Relaxed crystal structures

BaH2 (Pnma), relaxed in PBE:
{"group": "Pnma", "cell": {"a": 6.827, "b": 4.154, "c": 7.843}, "sites": [["Ba", "4c", 0.2389, 0.25, 0.1126], ["H", "4c", 0.3554, 0.25, 0.4286], ["H", "4c", 0.4711, 0.25, 0.8196]]}

CaH2 (Pnma), relaxed in PBE:
{"group": "Pnma", "cell": {"a": 5.901, "b": 3.571, "c": 6.767}, "sites": [["Ca", "4c", 0.2392, 0.25, 0.1103], ["H", "4c", 0.3557, 0.25, 0.4275], ["H", "4c", 0.4743, 0.25, 0.823]]}

EuH2 (Pnma), relaxed in PBE:
{"group": "Pnma", "cell": {"a": 6.098, "b": 3.706, "c": 7.044}, "sites": [["Eu", "4c", 0.2427, 0.25, 0.1139], ["H", "4c", 0.3575, 0.25, 0.4305], ["H", "4c", 0.4684, 0.25, 0.8179]]}

YH2 (Cmce), relaxed in PBE:
{"group": "Cmce", "cell": {"a": 3.808, "b": 6.06, "c": 5.959}, "sites": [["Y", "4a", 0, 0, 0], ["H", "8f", 0, 0.1476, 0.3662]]}

CaH2 (Cmce), relaxed in PBE:
{"group": "Cmce", "cell": {"a": 4.062, "b": 6.024, "c": 6.2}, "sites": [["Ca", "4a", 0, 0, 0], ["H", "8f", 0, 0.1487, 0.3635]]}

LaH2 (Pnma), relaxed in PBE:
{"group": "Pnma", "cell": {"a": 6.285, "b": 3.667, "c": 7.217}, "sites": [["La", "4c", 0.2545, 0.25, 0.1225], ["H", "4c", 0.3734, 0.25, 0.4385], ["H", "4c", 0.4591, 0.25, 0.8161]]}

ScH2 (Pnma), relaxed in PBE:
{"group": "Pnma", "cell": {"a": 5.408, "b": 3.208, "c": 6.078}, "sites": [["Sc", "4c", 0.2608, 0.25, 0.1017], ["H", "4c", 0.3745, 0.25, 0.4237], ["H", "4c", 0.4855, 0.25, 0.8267]]}

ScH2 (Cmce), relaxed in PBE:
{"group": "Cmce", "cell": {"a": 3.496, "b": 5.555, "c": 5.517}, "sites": [["Sc", "4a", 0, 0, 0], ["H", "8f", 0, 0.1493, 0.3667]]}
